Relaxed structures: Fddd SrN6(113) on I-42d CuInS2(101)

1 cell of SrN6(113) on 2 of CuInS2(101), with [1-10] along [11-1]; the film is strained by +3.6% and +0.8% in the plane and +1.1% along its normal. The learned potential PET-MAD placed the film on the substrate, for up to three pairs of terminations. DFT then relaxed up to 6 Å on each side of the interface, with the rest of the substrate held and the rest of the film rigid, and the same atoms of each slab alone.

The interface (20 Cu, 20 In, 72 N, 40 S and 12 Sr atoms), relaxed in r2SCAN+rVV10:
164
Lattice="-2.7485 6.1944 0 -8.2456 -6.1944 0 0 0 56" pbc="T T F"
S -6.781 -4.136 6.78
S -4.032 2.058 6.78
Cu -8.252 -5.532 7.417
Cu -5.503 0.663 7.417
Cu -7.936 -2.775 8.068
Cu -5.187 3.42 8.068
S -7.004 -0.626 8.247
S -1.507 -0.626 8.247
In -8.35 1.441 8.828
In -2.853 1.441 8.828
S -9.519 -2.957 9.612
S -4.022 -2.957 9.612
In -5.496 -1.04 10.196
In -2.747 5.154 10.196
S -9.6 0.859 10.935
S -4.103 0.859 10.935
Cu -8.233 -3.565 11.418
Cu -5.484 2.629 11.418
S -7.031 -1.709 12.03
S -4.282 4.486 12.03
Cu -8.246 0.145 12.646
Cu -2.748 0.145 12.646
S -6.871 1.927 13.118
S -1.374 1.927 13.118
In -5.497 -2.343 13.877
In -2.748 3.852 13.877
S -9.46 -0.489 14.493
S -3.963 -0.489 14.493
In -8.246 -4.83 15.109
In -5.497 1.364 15.109
S -6.871 -2.906 15.867
S -4.123 3.289 15.867
Cu -8.246 -1.123 16.34
Cu -2.748 -1.123 16.34
S -7.031 0.73 16.956
S -1.534 0.73 16.956
Cu -5.497 -3.61 17.572
Cu -2.748 2.584 17.572
S -9.62 -1.828 18.045
S -4.123 -1.828 18.045
In -8.246 -6.098 18.803
In -5.497 0.097 18.803
S -6.712 -4.244 19.419
S -3.963 1.95 19.419
In -8.246 -2.391 20.035
In -5.497 3.803 20.035
S -6.871 -0.467 20.794
S -1.374 -0.467 20.794
Cu -8.246 1.316 21.267
Cu -2.748 1.316 21.267
S -4.282 -3.025 21.882
S -1.534 3.17 21.882
Cu -5.497 -1.171 22.498
Cu -2.748 5.023 22.498
S -9.62 0.611 22.971
S -4.123 0.611 22.971
In -8.246 -3.659 23.73
In -5.497 2.536 23.73
S -6.712 -1.805 24.346
S -3.963 4.389 24.346
In -8.246 0.048 24.961
In -2.748 0.048 24.961
S -6.891 1.978 25.718
S -1.367 1.969 25.728
Cu -5.513 -2.425 26.218
Cu -2.754 3.753 26.201
S -9.762 -0.594 26.808
S -4.273 -0.57 26.804
Cu -8.244 -4.946 27.434
Cu -5.61 1.191 27.458
S -4.225 3.028 27.832
S -6.904 -3.124 27.922
In -2.675 -1.127 28.636
In -8.226 -1.14 28.699
S -6.677 0.64 29.403
S -1.103 0.636 29.352
In -2.631 2.507 29.594
In -5.325 -3.603 29.75
S -9.741 -1.753 30.525
S -4.182 -1.589 30.485
N -6.277 -3.912 31.841
N -3.239 1.815 31.751
N -4.077 2.527 32.246
Sr -8.852 -3.648 32.63
N -5.582 -3.452 32.691
N -4.869 3.192 32.733
N -7.626 -1.393 33.141
Sr -3.425 -0.674 33.209
N -6.774 -0.615 33.234
N -0.767 -0.075 33.219
N -5.908 0.185 33.352
N -4.923 -2.994 33.523
N -2.849 5.208 33.54
N -2.216 4.284 33.876
N -3.513 1.28 35.002
N -6.928 -4.531 35.11
N -7.794 -3.744 35.055
N -8.803 0.883 35.139
Sr -6.223 1.785 35.42
N -2.533 -1.887 35.463
N -2.801 1.766 35.803
N -4.386 4.842 35.999
Sr -9.056 -1.54 36.15
N -6.363 -0.875 36.301
N -3.487 5.388 36.517
N -5.751 -1.833 36.593
N -2.114 2.258 36.61
N -5.165 -2.803 36.902
N -4.918 1.961 37.811
N -9.42 0.531 38.057
N -4.448 0.922 38.096
N -8.157 -2.566 38.289
N -3.93 -0.08 38.385
Sr -1.007 0.785 38.604
N -8.557 0.671 38.84
N -7.263 -2.421 39.05
Sr -3.828 -2.528 39.283
N -3.652 4.539 39.522
N -7.672 0.834 39.595
N -6.399 -2.271 39.826
N -3.147 3.51 39.772
N -2.666 2.475 40.083
N -7.915 -5.15 40.992
N -4.172 -0.386 41.238
N -10.194 0.006 41.277
N -5.658 2.712 41.47
N -9.677 -0.997 41.566
Sr -6.753 -0.131 41.785
N -3.309 -0.246 42.021
N -4.764 2.857 42.231
Sr -1.328 2.751 42.463
N -6.649 -2.572 42.703
N -2.424 -0.082 42.776
N -6.144 -3.601 42.953
N -3.899 3.008 43.007
N -8.412 1.559 43.263
N -5.416 0.128 44.172
N -8.542 -4.882 44.53
N -4.946 -0.91 44.457
N -9.89 -1.817 44.571
N -4.353 -1.882 44.742
Sr -4.292 5.022 44.881
N -9.057 -1.259 45.175
N -7.799 -4.367 45.276
N -8.236 -0.716 45.807
Sr -7.134 1.758 45.754
N -4.518 2.561 45.934
N -7.041 -3.845 46.003
N -3.73 1.7 46.007
N -2.949 0.834 46.131
N -3.038 5.267 47.259
N -2.38 4.351 47.576
N -5.951 0.29 47.697
N -4.733 -2.807 47.904
Sr -7.266 -2.018 47.943
N -1.689 3.449 47.86
N -3.845 -2.132 48.306
N -5.125 0.808 48.363
Sr -1.816 0.854 48.476
N -2.97 -1.472 48.693
N -4.306 1.327 49.007
N -7.634 -4.551 49.138
N -8.748 -0.043 49.129
N -9.542 0.798 49.135

The strained slab of Fddd SrN6(113) alone (72 N and 12 Sr atoms), relaxed in r2SCAN+rVV10:
84
Lattice="-2.7485 6.1944 0 -8.2456 -6.1944 0 0 0 30.24" pbc="T T F"
N -2.999 1.794 6.558
N -3.825 2.652 6.577
N -4.622 3.495 6.592
N -6.291 -4.069 6.667
N -7.611 -1.295 7.111
Sr -8.793 -3.601 7.198
N -5.486 -3.525 7.309
N -6.747 -0.593 7.438
Sr -3.341 -0.708 7.724
N -0.679 0.009 7.789
N -5.869 0.131 7.771
N -4.676 -2.984 7.981
N -2.739 5.3 8.078
N -2.08 4.384 8.388
N -7.723 -3.617 9.577
N -6.912 -4.461 9.661
N -8.844 0.896 9.717
N -3.548 1.113 9.659
Sr -6.238 1.723 9.909
N -5.123 4.178 9.871
N -2.807 1.662 10.386
N -4.314 4.755 10.493
Sr -9.085 -1.537 10.77
N -6.379 -0.911 10.848
N -2.087 2.211 11.13
N -3.494 5.343 11.091
N -5.755 -1.857 11.156
N -5.16 -2.818 11.482
N -4.913 1.946 12.39
N -9.415 0.516 12.636
N -4.443 0.907 12.676
N -8.152 -2.581 12.868
N -3.925 -0.095 12.964
Sr -1.002 0.77 13.184
N -8.552 0.656 13.42
N -7.259 -2.436 13.63
Sr -3.823 -2.543 13.862
N -3.647 4.524 14.102
N -7.668 0.819 14.175
N -6.394 -2.286 14.405
N -3.142 3.495 14.351
N -2.661 2.46 14.662
N -7.91 -5.165 15.571
N -4.167 -0.401 15.817
N -10.189 -0.009 15.856
N -5.653 2.697 16.049
N -9.672 -1.012 16.145
Sr -6.748 -0.146 16.364
N -3.304 -0.261 16.6
N -4.759 2.842 16.81
Sr -1.324 2.736 17.042
N -6.645 -2.587 17.282
N -2.42 -0.097 17.355
N -6.139 -3.616 17.532
N -3.894 2.993 17.586
N -8.407 1.544 17.843
N -5.411 0.113 18.752
N -4.941 -0.925 19.037
N -8.537 -4.897 19.109
N -9.885 -1.832 19.151
N -4.348 -1.897 19.321
Sr -4.288 5.007 19.46
N -9.053 -1.274 19.755
N -7.794 -4.382 19.855
Sr -7.129 1.743 20.333
N -8.231 -0.731 20.387
N -4.513 2.546 20.513
N -7.036 -3.86 20.582
N -3.725 1.685 20.586
N -2.945 0.819 20.711
N -3.033 5.252 21.838
N -2.375 4.336 22.155
N -5.946 0.275 22.276
N -1.685 3.434 22.439
N -4.728 -2.822 22.483
Sr -7.261 -2.033 22.523
N -3.84 -2.147 22.885
N -5.12 0.793 22.943
Sr -1.812 0.839 23.055
N -2.966 -1.487 23.272
N -4.301 1.312 23.586
N -7.629 -4.566 23.717
N -8.743 -0.058 23.708
N -9.537 0.783 23.714

The interface (20 Cu, 20 In, 72 N, 40 S and 12 Sr atoms), relaxed in r2SCAN+rVV10:
164
Lattice="-2.7485 6.1944 0 -8.2456 -6.1944 0 0 0 56" pbc="T T F"
S -6.893 -0.528 6.793
S -1.396 -0.528 6.793
S -9.383 -2.906 7.994
S -3.886 -2.906 7.994
In -7.856 1.217 8.078
In -2.358 1.217 8.078
In -5.48 -1.175 8.659
In -2.731 5.019 8.659
S -9.729 0.827 9.576
S -4.232 0.827 9.576
Cu -8.348 -3.522 9.934
Cu -5.6 2.673 9.934
S -7.009 -1.733 10.578
S -4.26 4.461 10.578
Cu -8.227 0.115 11.18
Cu -2.73 0.115 11.18
S -6.885 1.922 11.69
S -1.388 1.922 11.69
In -5.497 -2.343 12.438
In -2.748 3.852 12.438
S -9.46 -0.489 13.053
S -3.963 -0.489 13.053
In -8.246 -4.83 13.669
In -5.497 1.364 13.669
S -6.871 -2.906 14.428
S -4.123 3.289 14.428
Cu -8.246 -1.123 14.901
Cu -2.748 -1.123 14.901
S -7.031 0.73 15.516
S -1.534 0.73 15.516
Cu -5.497 -3.61 16.132
Cu -2.748 2.584 16.132
S -9.62 -1.828 16.605
S -4.123 -1.828 16.605
In -8.246 -6.098 17.364
In -5.497 0.097 17.364
S -6.712 -4.244 17.98
S -3.963 1.95 17.98
In -8.246 -2.391 18.595
In -5.497 3.803 18.595
S -6.871 -0.467 19.354
S -1.374 -0.467 19.354
Cu -8.246 1.316 19.827
Cu -2.748 1.316 19.827
S -4.282 -3.025 20.443
S -1.534 3.17 20.443
Cu -5.497 -1.171 21.058
Cu -2.748 5.023 21.058
S -9.62 0.611 21.531
S -4.123 0.611 21.531
In -8.246 -3.659 22.29
In -5.497 2.536 22.29
S -6.712 -1.805 22.906
S -3.963 4.389 22.906
In -8.246 0.048 23.522
In -2.748 0.048 23.522
S -6.871 1.973 24.28
S -1.374 1.973 24.28
Cu -5.497 -2.439 24.753
Cu -2.748 3.755 24.753
S -9.78 -0.586 25.369
S -4.282 -0.586 25.369
Cu -8.254 -4.928 26.013
Cu -5.489 1.274 25.971
S -6.863 -3.138 26.45
S -4.116 3.049 26.446
In -8.264 -1.239 27.216
In -2.676 -1.176 27.189
S -6.757 0.646 27.782
S -1.177 0.677 27.929
In -5.503 -3.678 28.465
In -2.791 2.506 28.485
S -4.076 -1.737 29.187
S -9.782 -1.618 29.164
Cu -5.178 0.208 29.246
Cu -8.204 -5.879 29.829
Cu -8.267 -2.84 30.013
S -4.13 1.795 30.371
S -6.748 -4.237 30.464
Cu -5.631 3.363 30.632
N -0.464 -0.276 31.779
N -5.466 -0.849 32.162
N -6.317 -0.034 32.311
N -7.139 0.77 32.447
Sr -2.994 0.077 32.478
N -10.74 0.146 32.62
N -5.788 3.571 32.704
N -1.767 2.342 32.797
N -9.15 -3.117 33.034
Sr -5.791 -3.29 33.17
N -8.269 -2.358 33.267
N -5.155 2.741 33.275
N -10.031 0.588 33.433
N -4.559 1.897 33.797
N -1.98 -0.052 34.919
N -3.885 5.334 35.02
N -5.964 -1.445 35.128
N -3.034 4.532 35.096
Sr -8.67 -0.805 35.363
N -7.6 1.649 35.37
N -5.24 -0.857 35.838
N -6.761 2.251 35.922
Sr -3.269 2.111 36.153
N -8.831 -3.445 36.251
N -5.915 2.867 36.455
N -8.206 -4.392 36.554
N -4.536 -0.272 36.572
N -7.609 -5.352 36.875
N -7.361 -0.588 37.784
N -3.618 4.176 38.03
N -6.891 -1.626 38.069
N -2.355 1.079 38.262
N -6.374 -2.629 38.358
Sr -3.45 -1.763 38.577
N -2.755 4.316 38.813
N -1.462 1.225 39.023
Sr -9.02 1.118 39.256
N -6.095 1.99 39.495
N -10.116 -1.714 39.568
N -5.59 0.961 39.745
N -8.842 -4.819 39.799
N -5.109 -0.074 40.056
N -2.113 -1.504 40.965
N -6.616 -2.934 41.211
N -4.392 3.652 41.25
N -8.101 0.163 41.443
N -3.874 2.649 41.539
Sr -9.197 -2.679 41.758
N -5.753 -2.794 41.994
N -7.208 0.308 42.204
Sr -3.772 0.202 42.436
N -4.868 -2.63 42.749
N -0.847 1.074 42.676
N -0.342 0.045 42.926
N -6.343 0.459 42.98
N -2.61 5.204 43.236
N -7.859 -2.42 44.145
N -7.39 -3.459 44.43
N -2.74 -1.236 44.503
N -4.088 1.828 44.544
N -6.796 -4.43 44.715
Sr -6.736 2.474 44.854
N -3.255 2.387 45.148
N -1.997 -0.721 45.249
Sr -9.577 -0.791 45.727
N -2.434 2.93 45.781
N -6.962 0.012 45.907
N -6.173 -0.848 45.98
N -1.239 -0.199 45.976
N -5.393 -1.715 46.105
N -5.481 2.718 47.232
N -4.823 1.803 47.549
N -8.394 -2.258 47.67
N -4.133 0.901 47.833
N -7.176 -5.356 47.877
Sr -1.464 1.628 47.916
N -6.289 -4.681 48.279
N -7.569 -1.741 48.336
Sr -4.26 -1.695 48.449
N -5.414 -4.02 48.666
N -6.75 -1.222 48.98
N -1.832 -0.905 49.111
N -2.946 3.603 49.102
N -3.74 4.444 49.108
